Relaxed surfaces of Sb3Te2 (P-3m1)

Miller indices refer to the conventional cell with roughly a = 4.3 Å, c = 59.5 Å. A slab's termination, or an adsorbate's site, needn't be the most stable one. Unless it was free, the lattice is the bulk crystal's, which may come from another functional.

A (0001) slab (18 Sb and 12 Te atoms), relaxed in r2SCAN with the first 24 atoms held:
30
Lattice="4.3156 0 0 -2.1578 3.7374 0 0 0 73.3641" pbc="T T F"
Sb 0 0 12.609
Te 2.158 1.246 15.423
Sb 0 2.492 17.113
Te 0 0 19.086
Sb 2.158 1.246 21.066
Te 0 2.492 22.754
Sb 0 0 25.568
Sb 2.158 1.246 27.094
Te 0 2.492 29.912
Sb 0 0 31.601
Te 2.158 1.246 33.578
Sb 0 2.492 35.555
Te 0 0 37.244
Sb 2.158 1.246 40.061
Sb 0 2.492 41.587
Te 0 0 44.404
Sb 2.158 1.246 46.093
Te 0 2.492 48.07
Sb 0 0 50.046
Te 2.158 1.246 51.735
Sb 0 2.492 54.553
Sb 0 0 56.079
Te 2.158 1.246 58.893
Sb 0 2.492 60.581
Sb 0 0 7.144
Sb 2.158 1.246 8.661
Sb 0 2.492 11.092
Te 0 0 62.554
Sb 2.158 1.246 64.544
Te 0 2.492 66.213

A (10-12) slab (54 Sb and 36 Te atoms), relaxed in r2SCAN with the first 38 atoms held:
90
Lattice="4.3156 0 0 0 62.3485 0 0 0 27.2703" pbc="T T F"
Te 2.158 26.724 11.351
Sb 0 58.738 11.452
Te 0 19.296 11.709
Sb 2.158 50.192 11.675
Sb 2.158 10.364 11.885
Te 0 41.26 11.851
Sb 0 1.818 12.108
Te 2.158 33.832 12.209
Sb 0 24.898 12.385
Te 2.158 55.794 12.352
Sb 2.158 16.349 12.608
Te 0 48.367 12.709
Te 0 8.249 12.884
Sb 2.158 39.434 12.886
Sb 0 30.886 13.108
Sb 2.158 0.162 13.163
Te 2.158 22.785 13.385
Sb 0 53.967 13.386
Sb 2.158 45.423 13.609
Sb 0 14.685 13.661
Sb 2.158 6.141 13.885
Te 0 37.323 13.885
Sb 0 59.947 14.108
Sb 2.158 29.222 14.162
Sb 0 20.674 14.385
Te 2.158 51.859 14.386
Te 2.158 11.741 14.561
Sb 0 43.759 14.663
Te 0 4.314 14.919
Sb 2.158 35.21 14.885
Te 0 26.276 15.061
Sb 2.158 58.29 15.163
Te 2.158 18.848 15.419
Sb 0 49.744 15.385
Sb 0 9.916 15.595
Te 2.158 40.812 15.562
Sb 2.158 1.37 15.818
Te 0 33.384 15.92
Te 2.158 12.787 7.143
Te 0 27.285 7.648
Te 2.158 41.814 8.141
Sb 0 11.206 8.16
Sb 2.158 25.694 8.647
Sb 2.158 2.926 8.676
Te 0 56.358 8.65
Sb 0 40.228 9.147
Sb 0 17.602 9.321
Sb 0 1.087 9.362
Te 2.158 8.805 9.424
Sb 2.158 54.745 9.653
Sb 2.158 15.713 9.837
Sb 2.158 32.142 9.818
Te 0 23.298 9.917
Sb 0 6.729 10.169
Sb 0 30.256 10.336
Sb 0 46.653 10.322
Te 2.158 37.834 10.42
Sb 2.158 21.271 10.69
Sb 2.158 60.471 10.675
Sb 2.158 44.767 10.841
Te 0 12.239 10.862
Te 2.158 4.651 10.951
Te 0 52.367 10.987
Sb 0 35.806 11.191
Sb 2.158 24.302 16.079
Te 2.158 7.742 16.283
Te 0 55.457 16.32
Sb 0 15.341 16.429
Te 2.158 47.869 16.409
Sb 0 38.837 16.581
Sb 0 61.985 16.595
Sb 2.158 13.455 16.949
Te 0 22.274 16.851
Sb 2.158 29.853 16.935
Sb 2.158 53.38 17.101
Te 2.158 36.81 17.353
Sb 0 44.395 17.434
Sb 0 27.966 17.452
Sb 0 5.363 17.618
Te 0 51.303 17.846
Sb 2.158 42.506 17.95
Sb 2.158 59.021 17.908
Sb 2.158 19.88 18.123
Te 2.158 3.75 18.62
Sb 0 34.414 18.624
Sb 0 57.182 18.594
Te 0 18.295 19.13
Sb 2.158 48.903 19.111
Te 2.158 32.824 19.622
Te 0 47.321 20.128

A (10-13) slab (54 Sb and 36 Te atoms), relaxed in r2SCAN with the first 43 atoms held:
90
Lattice="4.3156 0 0 2.1578 62.9061 0 0 0 27.9456" pbc="T T F"
Sb 2.158 15.834 11.46
Sb 2.158 43.742 11.451
Sb 4.316 24.381 11.742
Te 4.316 51.843 11.653
Sb 2.158 59.933 11.852
Sb 2.158 5.569 12.133
Te 2.158 33.31 12.094
Te 4.316 40.746 12.175
Sb 4.316 14.11 12.414
Sb 2.158 49.673 12.525
Te 2.158 22.213 12.616
Sb 4.316 30.316 12.817
Sb 4.316 58.217 12.807
Te 4.316 3.684 13.058
Te 2.158 11.119 13.138
Sb 2.158 38.862 13.099
Sb 4.316 20.047 13.489
Te 4.316 47.79 13.45
Te 2.158 55.225 13.531
Sb 2.158 0.692 13.782
Sb 2.158 28.593 13.771
Te 4.316 36.696 13.973
Sb 4.316 9.236 14.063
Sb 2.158 44.799 14.175
Te 2.158 18.163 14.414
Te 4.316 25.599 14.495
Sb 4.316 53.341 14.456
Sb 2.158 61.882 14.737
Sb 2.158 34.528 14.846
Te 2.158 7.066 14.936
Sb 4.316 15.168 15.138
Sb 4.316 43.075 15.129
Te 2.158 51.177 15.33
Sb 2.158 23.715 15.42
Sb 4.316 59.267 15.529
Sb 4.316 4.903 15.811
Te 4.316 32.644 15.771
Te 2.158 40.08 15.852
Sb 2.158 13.444 16.092
Sb 4.316 49.007 16.203
Te 4.316 21.547 16.293
Sb 2.158 29.65 16.495
Sb 2.158 57.551 16.485
Te 4.316 27.131 7.218
Sb 2.158 25.476 8.13
Te 2.158 41.503 8.474
Te 4.316 23.002 9.166
Sb 4.316 39.858 9.411
Te 4.316 11.876 9.463
Sb 2.158 31.834 9.58
Sb 2.158 20.889 9.914
Sb 4.316 29.928 10.001
Te 4.316 56.116 9.991
Sb 2.158 10.221 10.377
Te 2.158 37.42 10.539
Sb 4.316 2.121 10.583
Te 4.316 18.93 10.775
Sb 2.158 54.356 10.782
Te 2.158 26.346 10.888
Sb 2.158 0.206 10.997
Sb 4.316 45.678 10.99
Sb 4.316 35.331 11.203
Te 4.316 7.771 11.578
Te 2.158 2.974 16.73
Sb 4.316 38.055 16.75
Sb 4.316 27.744 17.001
Te 4.316 10.563 17.093
Sb 2.158 19.156 17.132
Te 2.158 47.069 17.091
Te 2.158 35.976 17.409
Te 4.316 54.605 17.37
Sb 2.158 62.682 17.563
Sb 2.158 8.447 17.736
Te 4.316 17.348 17.902
Sb 4.316 43.47 17.943
Sb 2.158 52.49 18.137
Sb 4.316 60.876 18.117
Te 4.316 6.317 18.346
Sb 2.158 41.565 18.356
Sb 4.316 33.532 18.536
Te 4.316 50.438 18.805
Sb 2.158 14.024 18.862
Sb 2.158 58.045 19.292
Sb 2.158 3.866 19.493
Sb 4.316 12.153 19.465
Te 2.158 31.88 19.458
Sb 4.316 56.159 19.79
Sb 2.158 47.942 19.854
Te 4.316 2.246 20.461
Te 4.316 46.308 20.779
